Relaxed structures: C2/m TaSb2(10-1) on Pm-3m SmRh(110)

4 cells of TaSb2(10-1) on 8 of SmRh(110), with [1-11] along [1-10]; the film is strained by +1.8% and −2.8% in the plane and +0.6% along its normal. The learned potential PET-MAD placed the film on the substrate, for up to three pairs of terminations. DFT then relaxed up to 6 Å on each side of the interface, with the rest of the substrate held and the rest of the film rigid, and the same atoms of each slab alone.

The interface (40 Rh, 48 Sb, 40 Sm and 24 Ta atoms), relaxed in r2SCAN+rVV10:
152
Lattice="0 9.8095 0 -13.8727 -4.9047 0 0 0 35.84" pbc="T T F"
Sm -13.87 -4.905 6.66
Sm -13.87 0 6.66
Sm -10.402 0 6.66
Sm -6.934 0 6.66
Sm -3.466 0 6.66
Sm -10.402 4.905 6.66
Sm -6.934 4.905 6.66
Sm -3.466 4.905 6.66
Rh -12.135 -2.46 6.897
Rh -8.667 -2.46 6.897
Rh -12.135 2.445 6.897
Rh -8.667 2.445 6.897
Rh -5.199 2.445 6.897
Rh -1.731 2.445 6.897
Rh -5.199 7.35 6.897
Rh -1.731 7.35 6.897
Rh -12.138 -0.002 8.974
Rh -8.67 -0.002 8.974
Rh -5.202 -0.002 8.974
Rh -1.734 -0.002 8.974
Rh -12.138 4.902 8.974
Rh -8.67 4.902 8.974
Rh -5.202 4.902 8.974
Rh -1.734 4.902 8.974
Sm -13.869 -2.454 9.059
Sm -10.4 -2.454 9.059
Sm -13.869 2.451 9.059
Sm -10.4 2.451 9.059
Sm -6.932 2.451 9.059
Sm -3.464 2.451 9.059
Sm -6.932 7.356 9.059
Sm -3.464 7.356 9.059
Rh -12.139 -2.452 11.404
Rh -8.67 -2.452 11.404
Sm -10.404 0 11.404
Sm -6.936 0 11.404
Sm -3.468 0 11.404
Sm 0 0 11.404
Rh -12.139 2.452 11.404
Rh -8.67 2.452 11.404
Rh -5.202 2.452 11.404
Rh -1.734 2.452 11.404
Sm -10.404 4.905 11.404
Sm -6.936 4.905 11.404
Sm -3.468 4.905 11.404
Sm 0 4.905 11.404
Rh -5.202 7.357 11.404
Rh -1.734 7.357 11.404
Sm -6.951 2.45 13.738
Sm -3.48 2.589 13.692
Rh -12.183 4.891 13.719
Sm -0.065 7.463 13.746
Sm -13.814 -2.329 13.771
Rh -5.122 0.039 13.782
Rh -1.696 0.121 13.822
Rh -8.598 4.865 13.844
Rh -1.828 5.03 13.794
Rh -8.637 -0.108 13.853
Rh -12.135 0.043 13.897
Sm -10.423 2.545 13.897
Rh -5.248 4.958 13.884
Sm -6.932 7.287 13.892
Sm -3.539 7.37 13.941
Sm -10.42 -2.765 14.227
Rh -1.734 2.753 15.871
Rh -5.147 2.853 15.909
Rh -12.277 2.629 16.036
Rh -8.561 2.463 16.071
Sm -13.631 -4.619 16.233
Sm -10.261 -0.013 16.191
Sm -6.645 0.027 16.195
Sm -3.278 0.348 16.211
Sm -0.258 5.293 16.174
Rh -2.018 7.624 16.22
Rh -12.696 -1.969 16.513
Sm -7.146 4.788 16.494
Rh -8.145 -2.372 16.568
Sm -3.606 5.018 16.699
Rh -5.069 7.57 16.736
Sb -10.514 -2.871 17.651
Sm -10.512 3.743 17.808
Sb -12.143 1.054 18.302
Sb -1.038 3.071 18.348
Sb -8.253 1.202 18.436
Sb -4.671 2.164 18.384
Sb -3.187 8.172 18.609
Sb -6.663 7.149 18.766
Sb -13.587 4.579 19.182
Ta -9.037 -1.383 19.644
Ta -12.577 -2.712 19.663
Ta -5.65 -0.207 19.682
Ta -2.23 0.876 19.692
Ta -13.727 -0.046 20.31
Ta -3.175 3.62 20.322
Ta -10.225 1.216 20.351
Ta -6.709 2.462 20.367
Sb -9.206 3.914 20.671
Sb -5.682 5.071 20.656
Sb -2.304 6.28 20.656
Sb -12.734 2.575 20.923
Sb -11.246 -1.076 21.55
Sb -7.769 0.202 21.643
Sb -4.316 1.4 21.641
Sb -0.862 2.578 21.622
Sb -11.995 -4.078 22.237
Sb -8.525 -2.832 22.196
Sb -5.062 -1.615 22.211
Sb -1.614 -0.411 22.256
Sb -10.55 2.144 22.99
Sb -7.131 3.362 22.985
Sb -3.655 4.565 22.958
Sb -0.216 5.773 22.994
Ta -9.591 4.691 23.536
Ta -6.118 5.91 23.513
Ta -2.68 7.122 23.523
Ta -13.076 3.453 23.601
Ta -10.694 -2.369 24.187
Ta -7.226 -1.143 24.187
Ta -3.758 0.083 24.187
Ta -0.29 1.309 24.187
Sb -13.15 -1.051 24.788
Sb -9.682 0.176 24.788
Sb -6.213 1.402 24.788
Sb -2.745 2.628 24.788
Sb -11.765 5.188 25.52
Sb -8.297 6.414 25.52
Sb -4.829 7.64 25.52
Sb -1.36 8.866 25.52
Sb -12.485 2.126 26.084
Sb -9.017 3.352 26.084
Sb -5.549 4.578 26.084
Sb -2.081 5.805 26.084
Sb -11.05 -1.542 27.115
Sb -7.582 -0.316 27.115
Sb -4.113 0.91 27.115
Sb -0.645 2.136 27.115
Ta -13.572 -0.087 27.421
Ta -10.104 1.139 27.421
Ta -6.636 2.365 27.421
Ta -3.168 3.591 27.421
Ta -11.19 3.842 27.965
Ta -7.722 5.068 27.965
Ta -4.254 6.295 27.965
Ta -0.786 7.521 27.965
Sb -13.591 -4.771 28.917
Sb -10.122 -3.545 28.917
Sb -6.654 -2.319 28.917
Sb -3.186 -1.093 28.917
Sb -12.245 1.527 29.417
Sb -8.777 2.753 29.417
Sb -5.308 3.979 29.417
Sb -1.84 5.205 29.417

The strained slab of C2/m TaSb2(10-1) alone (48 Sb and 24 Ta atoms), relaxed in r2SCAN+rVV10:
72
Lattice="0 9.8095 0 -13.8727 -4.9047 0 0 0 25.6" pbc="T T F"
Sb -11.539 -0.415 7.295
Sb -8.07 0.81 7.295
Sb -4.602 2.037 7.295
Sb -1.134 3.263 7.295
Sb -13.665 4.659 7.73
Sb -10.197 5.885 7.73
Sb -6.729 7.112 7.73
Sb -3.261 8.337 7.73
Ta -12.617 -2.71 8.682
Ta -9.149 -1.484 8.682
Ta -5.68 -0.257 8.682
Ta -2.212 0.969 8.682
Ta -13.681 0.017 9.22
Ta -10.213 1.243 9.22
Ta -6.745 2.47 9.219
Ta -3.276 3.696 9.22
Sb -12.746 2.687 9.595
Sb -9.278 3.913 9.596
Sb -5.809 5.139 9.595
Sb -2.341 6.365 9.596
Sb -11.3 -1.005 10.568
Sb -7.832 0.221 10.568
Sb -4.364 1.448 10.568
Sb -0.895 2.674 10.568
Sb -12.031 -4.053 11.168
Sb -8.563 -2.827 11.168
Sb -5.094 -1.601 11.168
Sb -1.626 -0.375 11.168
Sb -10.611 2.132 11.889
Sb -7.143 3.359 11.889
Sb -3.675 4.585 11.889
Sb -0.207 5.811 11.889
Ta -13.09 3.46 12.453
Ta -9.622 4.686 12.453
Ta -6.153 5.913 12.453
Ta -2.685 7.139 12.453
Ta -10.725 -2.351 13.113
Ta -7.256 -1.125 13.113
Ta -3.788 0.101 13.113
Ta -0.32 1.327 13.113
Sb -13.18 -1.033 13.714
Sb -9.712 0.193 13.714
Sb -6.244 1.42 13.714
Sb -2.775 2.646 13.714
Sb -11.795 5.206 14.445
Sb -8.327 6.432 14.445
Sb -4.859 7.658 14.445
Sb -1.391 8.884 14.445
Sb -12.515 2.144 15.01
Sb -9.047 3.37 15.01
Sb -5.579 4.596 15.01
Sb -2.111 5.822 15.01
Sb -11.08 -1.524 16.04
Sb -7.612 -0.298 16.04
Sb -4.144 0.928 16.04
Sb -0.675 2.154 16.04
Ta -13.602 -0.069 16.346
Ta -10.134 1.157 16.346
Ta -6.666 2.383 16.346
Ta -3.198 3.609 16.346
Ta -11.22 3.86 16.89
Ta -7.752 5.086 16.89
Ta -4.284 6.312 16.89
Ta -0.816 7.539 16.89
Sb -13.621 -4.754 17.843
Sb -10.153 -3.528 17.843
Sb -6.684 -2.301 17.843
Sb -3.216 -1.075 17.843
Sb -12.275 1.545 18.343
Sb -8.807 2.771 18.343
Sb -5.339 3.997 18.343
Sb -1.87 5.223 18.343
